Relaxed structures: Fm-3m SrSe(100) on R-3m YOF(0001)

3 cells of SrSe(100) on 5 of YOF(0001), with [001] along [10-10]; the film is strained by +4.9% and +0.9% in the plane and −0.7% along its normal. The learned potential PET-MAD placed the film on the substrate, for up to three pairs of terminations. DFT then relaxed up to 6 Å on each side of the interface, with the rest of the substrate held and the rest of the film rigid, and the same atoms of each slab alone.

The interface (30 F, 30 O, 18 Se, 18 Sr and 30 Y atoms), relaxed in r2SCAN+rVV10:
126
Lattice="0 6.5576 0 -9.4651 -3.2788 0 0 0 50.4" pbc="T T F"
F -7.569 -2.182 7.361
F -9.463 1.097 7.361
F -5.676 1.097 7.361
F -1.891 1.097 7.361
F -3.784 4.375 7.361
Y -5.679 -1.093 8.424
Y -7.572 2.186 8.424
Y -3.786 2.186 8.424
Y 0 2.185 8.424
Y -1.893 5.464 8.424
O -9.464 -3.279 8.995
O -7.571 0 8.995
O -3.784 0 8.995
O -5.678 3.279 8.995
O -1.891 3.279 8.995
O -5.679 -1.092 10.68
O -7.572 2.186 10.68
O -3.786 2.186 10.68
O 0.001 2.186 10.68
O -1.893 5.465 10.68
Y -7.573 0.001 11.242
Y -3.787 0 11.242
Y -0.001 0 11.242
Y -5.68 3.279 11.242
Y -1.894 3.279 11.242
F -7.572 -2.186 12.302
F -5.679 1.093 12.302
F -1.893 1.093 12.302
F -3.786 4.372 12.302
F 0 4.372 12.302
F -7.572 0 13.658
F -3.786 0 13.658
F 0 0 13.658
F -5.679 3.279 13.658
F -1.893 3.279 13.658
Y -7.572 -2.186 14.704
Y -5.679 1.093 14.704
Y -1.893 1.093 14.704
Y -3.786 4.372 14.704
Y 0 4.372 14.704
O -5.679 -1.093 15.26
O -7.572 2.186 15.26
O -3.786 2.186 15.26
O 0 2.186 15.26
O -1.893 5.465 15.26
O -7.572 -2.186 16.977
O -5.679 1.093 16.977
O -1.893 1.093 16.977
O -3.786 4.372 16.977
O 0 4.372 16.977
Y -5.679 -1.093 17.533
Y -7.572 2.186 17.533
Y -3.786 2.186 17.533
Y 0 2.186 17.533
Y -1.893 5.465 17.533
F -7.572 0 18.579
F -3.786 0 18.579
F 0 0 18.579
F -5.679 3.279 18.579
F -1.893 3.279 18.579
F -5.66 -1.114 19.947
F -7.591 2.165 19.946
F -1.893 5.476 19.945
F -3.764 2.2 19.952
F -0.022 2.2 19.952
Y -5.648 3.284 20.95
Y -7.604 0.005 20.95
Y -3.74 -0.003 21.014
Y -0.046 -0.003 21.015
Y -1.893 3.264 21.06
O -7.592 -2.213 21.498
O -5.66 1.066 21.497
O -1.893 1.111 21.607
O -3.739 4.387 21.598
O -0.048 4.387 21.599
O -7.624 0.005 23.145
O -5.628 3.285 23.144
O -3.723 0.013 23.309
O -0.063 0.012 23.311
O -1.893 3.226 23.423
Y -7.541 -2.2 23.699
Y -5.71 1.079 23.698
Y -9.415 1.094 23.877
Y -3.836 4.374 23.875
Y -1.894 1.072 23.989
F -5.777 -1.054 24.626
F -7.473 2.224 24.628
F -9.081 -1.12 25.062
F -4.174 2.159 25.062
F -1.896 5.387 25.067
Se -1.898 1.699 27.385
Se -5.006 -1.575 27.496
Sr -8.255 -1.471 27.51
Se -8.258 1.704 27.495
Sr -5.007 1.808 27.509
Sr -1.899 5.051 27.564
Se -8.218 -1.546 30.582
Sr -5.055 -1.544 30.581
Sr -8.209 1.734 30.581
Se -5.046 1.733 30.582
Sr -1.899 1.729 30.568
Se -1.899 5.009 30.614
Sr -8.21 -1.55 33.684
Se -5.055 -1.55 33.684
Se -8.21 1.729 33.684
Sr -5.055 1.729 33.684
Se -1.9 1.729 33.684
Sr -1.9 5.008 33.684
Se -8.21 -1.55 36.786
Sr -5.055 -1.55 36.786
Sr -8.21 1.729 36.786
Se -5.055 1.729 36.786
Sr -1.9 1.729 36.786
Se -1.9 5.008 36.786
Sr -8.203 -1.543 39.899
Se -5.054 -1.549 39.874
Se -8.209 1.73 39.874
Sr -5.048 1.736 39.899
Se -1.899 1.73 39.874
Sr -1.893 5.015 39.899
Sr -5.054 -1.547 42.905
Sr -8.209 1.732 42.905
Sr -1.899 1.732 42.905
Se -8.21 -1.548 42.989
Se -5.055 1.731 42.989
Se -1.9 5.01 42.989

The strained slab of Fm-3m SrSe(100) alone (18 Se and 18 Sr atoms), relaxed in r2SCAN+rVV10:
36
Lattice="0 6.5576 0 -9.4651 -3.2788 0 0 0 28.8" pbc="T T F"
Se -5.057 -1.559 6.647
Se -8.212 1.719 6.647
Se -1.902 1.719 6.647
Sr -8.211 -1.56 6.73
Sr -5.056 1.719 6.73
Sr -1.901 4.997 6.73
Sr -5.056 -1.56 9.735
Sr -8.211 1.718 9.735
Sr -1.901 1.718 9.735
Se -8.212 -1.56 9.762
Se -5.057 1.719 9.762
Se -1.902 4.997 9.762
Sr -8.212 -1.563 12.848
Se -5.057 -1.563 12.848
Se -8.212 1.716 12.848
Sr -5.057 1.716 12.848
Se -1.902 1.716 12.848
Sr -1.902 4.995 12.848
Se -8.212 -1.563 15.95
Sr -5.057 -1.563 15.95
Sr -8.212 1.716 15.95
Se -5.057 1.716 15.95
Sr -1.902 1.716 15.95
Se -1.902 4.995 15.95
Se -5.056 -1.562 19.038
Se -8.211 1.717 19.038
Se -1.901 1.717 19.038
Sr -8.205 -1.556 19.064
Sr -5.05 1.723 19.064
Sr -1.895 5.002 19.064
Sr -5.056 -1.559 22.069
Sr -8.211 1.72 22.069
Sr -1.901 1.72 22.069
Se -8.212 -1.56 22.153
Se -5.057 1.719 22.153
Se -1.902 4.997 22.153
